Relaxed structures: Fm-3m CaTe(100) on Pmn21 Te2SO7(010)

2 cells of CaTe(100) on 1 of Te2SO7(010), with [011] along [001]; the film is strained by +2.2% and −1.9% in the plane and +0.2% along its normal. The learned potential PET-MAD placed the film on the substrate, for up to three pairs of terminations. DFT then relaxed up to 6 Å on each side of the interface, with the rest of the substrate held and the rest of the film rigid, and the same atoms of each slab alone.

The interface (12 Ca, 42 O, 6 S and 24 Te atoms), relaxed in r2SCAN+rVV10:
84
Lattice="4.5979 0 0 0 8.8242 0 0 0 56" pbc="T T F"
O 0.319 4.415 7.342
S 4.328 4.416 8.629
O 3.463 3.195 8.844
O 3.466 5.638 8.847
O 0.731 4.413 9.76
Te 2.303 2.673 10.613
Te 2.296 6.148 10.621
O 3.974 1.97 11.228
O 3.965 6.855 11.235
O 2.817 4.411 11.282
O 1.686 2.403 12.536
O 1.678 6.41 12.542
O 0.513 8.822 12.572
Te 4.594 1.777 13.142
Te 4.589 7.047 13.148
O 0.136 4.412 14.139
O 3.021 0 14.269
O 1.102 1.22 15.06
O 1.102 7.604 15.06
S 1.938 0 15.265
S 4.237 4.412 15.51
O 3.401 3.192 15.715
O 3.401 5.632 15.715
O 0.722 4.412 16.506
O 2.435 0 16.636
Te 2.282 2.643 17.613
Te 2.282 6.181 17.613
O 4.002 2.091 18.198
O 2.716 4.412 18.222
O 4.002 6.733 18.198
O 0.418 0 19.483
O 1.703 2.321 19.508
O 1.703 6.503 19.508
Te 4.58 1.769 20.093
Te 4.58 7.055 20.093
O 0.136 4.412 21.07
O 3.021 0 21.2
O 1.102 1.22 21.99
O 1.102 7.604 21.99
S 1.938 0 22.195
S 4.237 4.412 22.441
O 3.401 3.192 22.646
O 3.401 5.632 22.646
O 0.722 4.412 23.437
O 2.437 0 23.57
Te 2.286 2.639 24.555
Te 2.283 6.182 24.555
O 2.78 4.411 25.137
O 3.978 2.027 25.163
O 3.974 6.796 25.163
O 0.487 8.82 26.411
O 1.669 2.425 26.464
O 1.665 6.39 26.462
Te 4.593 1.74 27.067
Te 4.589 7.076 27.067
O 3.024 8.819 27.941
O 1.153 7.6 28.85
O 1.157 1.214 28.854
S 2.005 8.818 29.047
O 2.62 8.813 30.336
Te 0.252 2.198 32.623
Te 0.252 6.544 32.617
Ca 2.557 8.783 32.716
Ca 2.55 4.37 32.857
Ca 0.247 2.156 35.824
Ca 0.247 6.584 35.822
Te 2.546 4.371 35.923
Te 2.546 8.782 35.876
Te 0.246 2.164 39.039
Ca 2.545 4.37 39.039
Te 0.246 6.576 39.039
Ca 2.545 8.782 39.039
Ca 0.246 2.164 42.224
Te 2.545 4.37 42.224
Ca 0.246 6.576 42.224
Te 2.545 8.782 42.224
Te 0.248 2.165 45.375
Ca 2.551 4.373 45.427
Te 0.248 6.577 45.375
Ca 2.551 8.785 45.427
Ca 0.25 2.165 48.467
Ca 0.25 6.577 48.467
Te 2.547 4.372 48.631
Te 2.547 8.784 48.631

The strained slab of Fm-3m CaTe(100) alone (12 Ca and 12 Te atoms), relaxed in r2SCAN+rVV10:
24
Lattice="4.5979 0 0 0 8.8242 0 0 0 30.24" pbc="T T F"
Te 0.239 2.163 7.121
Te 0.239 6.575 7.121
Ca 2.539 4.369 7.285
Ca 2.539 8.781 7.285
Ca 0.238 2.163 10.325
Ca 0.238 6.575 10.325
Te 2.536 4.369 10.377
Te 2.536 8.781 10.377
Te 0.237 2.163 13.527
Ca 2.536 4.369 13.527
Te 0.237 6.575 13.527
Ca 2.536 8.781 13.527
Ca 0.237 2.163 16.712
Te 2.536 4.369 16.712
Ca 0.237 6.575 16.712
Te 2.536 8.781 16.712
Te 0.24 2.164 19.863
Ca 2.543 4.372 19.914
Te 0.24 6.576 19.863
Ca 2.543 8.784 19.914
Ca 0.241 2.164 22.955
Ca 0.241 6.577 22.955
Te 2.539 4.371 23.119
Te 2.539 8.783 23.119
